Relaxed structures from a DFT study of a free-standing (011) film of 7 cation layers cut from antipolar orthorhombic (Pbca) HfO2; indexed on a 10.0 × 5.2 × 5.0 Å cell, bare

They can include metastable forms, forms that only their symmetry keeps from distorting, and reference structures, such as a clean host or a free molecule. Many lattices were held, and may come from another functional. Learned potentials proposed many of the starting structures, and made any amorphous part.

A film (28 Hf and 56 O atoms), relaxed in r2SCAN+rVV10:
84
Lattice="7.2538 0 0 0 9.9764 0 0 0 26.4" pbc="T T F"
O 1.252 0.61 6.995
O 1.425 5.935 7.034
O 6.116 3.03 7.505
O 5.015 5.384 7.597
O 4.807 0.443 7.691
O 5.885 7.908 7.75
Hf 3.213 6.248 7.798
Hf 2.864 1.249 7.927
Hf 6.756 1.271 7.93
Hf 6.893 6.242 7.918
O 3.217 3.18 8.1
O 3.059 8.065 8.52
O 1.116 1.933 9.116
Hf 5.017 3.759 9.079
Hf 4.977 8.892 9.264
O 6.981 4.749 9.395
O 3.127 5.29 9.491
O 0.543 7.088 9.546
O 6.949 9.72 9.527
O 3.202 0.235 9.667
O 5.695 1.998 9.775
Hf 1.631 3.723 9.836
Hf 1.571 8.793 9.872
O 5.085 7.075 10.323
O 3.211 2.941 10.751
Hf 6.843 6.116 11.203
Hf 6.808 1.148 11.274
O 5.234 4.731 11.298
O 5.099 9.714 11.317
O 1.465 0.214 11.43
O 1.571 5.209 11.433
O 2.439 7.852 11.395
O 0.492 2.942 11.512
Hf 3.529 6.089 11.47
Hf 3.469 1.145 11.6
O 7.021 7.903 12.183
O 5.175 2 12.427
Hf 1.454 3.839 13.139
O 3.41 4.716 13.132
O 6.996 5.217 13.134
O 4.383 7.037 13.103
Hf 1.442 8.817 13.149
O 7.074 0.23 13.265
O 2.43 2.047 13.297
Hf 5.374 3.827 13.251
Hf 5.363 8.827 13.261
O 3.407 9.706 13.269
O 1.641 6.988 13.971
O 7.048 2.915 14.217
Hf 3.348 6.135 14.798
Hf 3.288 1.101 14.929
O 6.329 7.931 14.886
O 5.246 0.219 14.968
O 4.379 2.863 15.003
O 5.351 5.204 14.967
O 1.716 4.727 15.083
Hf 0.009 6.136 15.125
O 1.582 9.718 15.103
Hf 7.228 1.127 15.197
O 3.608 7.931 15.647
O 1.733 2.087 16.077
Hf 5.246 3.806 16.525
O 1.121 6.986 16.625
Hf 5.186 8.713 16.565
O 3.615 5.224 16.731
O 3.688 0.301 16.911
O 6.274 2.101 16.853
O 7.122 4.732 16.873
O 7.09 9.738 17.007
Hf 1.84 3.905 17.136
O 5.701 6.922 17.285
Hf 1.8 8.748 17.321
O 3.759 3.079 17.879
O 3.597 8.166 18.3
Hf 7.177 1.256 18.481
Hf 3.953 6.237 18.472
Hf 0.061 6.259 18.469
Hf 3.603 1.262 18.601
O 0.936 2.919 18.651
O 2.011 5.431 18.708
O 1.801 0.396 18.803
O 0.701 8.018 18.893
O 5.391 0.949 19.364
O 5.566 5.599 19.405

A film (28 Hf and 56 O atoms), relaxed in r2SCAN+rVV10:
84
Lattice="7.2538 0 0 0 9.9764 0 0 0 26.5" pbc="T T F"
O 1.294 0.638 6.984
O 1.467 5.945 7.05
O 6.15 3.053 7.506
O 5.059 5.399 7.606
O 4.847 0.463 7.684
Hf 3.261 6.266 7.799
O 5.912 7.918 7.754
Hf 2.902 1.278 7.921
Hf 6.796 1.296 7.922
Hf 6.934 6.26 7.929
O 3.254 3.214 8.086
O 3.101 8.081 8.522
O 1.158 1.966 9.097
Hf 5.049 3.778 9.09
Hf 5.015 8.921 9.258
O 7.014 4.768 9.405
O 3.177 5.322 9.5
O 6.996 9.742 9.521
O 0.574 7.111 9.557
O 3.239 0.259 9.66
O 5.732 2.013 9.764
Hf 1.678 3.753 9.818
Hf 1.618 8.81 9.874
O 5.128 7.109 10.356
O 3.268 2.967 10.718
Hf 6.881 6.117 11.217
Hf 6.852 1.181 11.262
O 5.273 4.756 11.332
O 5.137 9.741 11.302
O 1.51 0.244 11.424
O 1.614 5.235 11.439
O 2.479 7.868 11.401
O 0.555 2.964 11.476
Hf 3.583 6.112 11.481
Hf 3.517 1.184 11.603
O 7.066 7.888 12.234
O 5.221 2.043 12.411
Hf 1.49 3.841 13.115
O 3.447 4.728 13.13
Hf 1.484 8.882 13.144
O 7.072 0.247 13.223
O 7.024 5.235 13.158
O 4.378 7.081 13.162
Hf 5.407 8.86 13.222
O 2.503 2.082 13.282
Hf 5.402 3.824 13.336
O 3.468 9.728 13.277
O 1.712 7.11 14.128
O 7.116 2.89 14.162
Hf 3.379 6.084 14.791
O 5.277 0.223 14.94
O 6.275 7.922 14.945
Hf 3.311 1.134 14.971
O 4.396 2.891 15.045
O 1.703 4.754 15.034
O 1.586 9.842 14.968
O 5.391 5.236 15.051
Hf 0.069 6.156 15.124
Hf 7.247 1.156 15.186
O 1.696 2.077 16.109
O 3.746 7.502 16.206
O 3.49 5.045 16.623
Hf 5.311 8.772 16.552
Hf 5.223 3.874 16.722
O 7.147 4.783 16.746
O 6.249 2.138 16.818
O 3.791 0.229 16.91
O 0.838 7.112 16.867
Hf 1.831 3.858 17.12
O 7.074 9.799 17.185
O 3.579 2.872 17.898
O 5.693 7.36 17.908
Hf 3.795 6.434 18.117
Hf 1.351 8.61 18.152
Hf 7.065 1.481 18.543
Hf 7.181 5.982 18.499
Hf 3.57 1.075 18.638
O 5.283 5.015 18.576
O 1.988 5.48 18.587
O 0.632 3.243 18.695
O 3.223 8.27 18.743
O 1.619 0.567 19.034
O 5.36 1.067 19.463
O 0.47 7.619 19.516
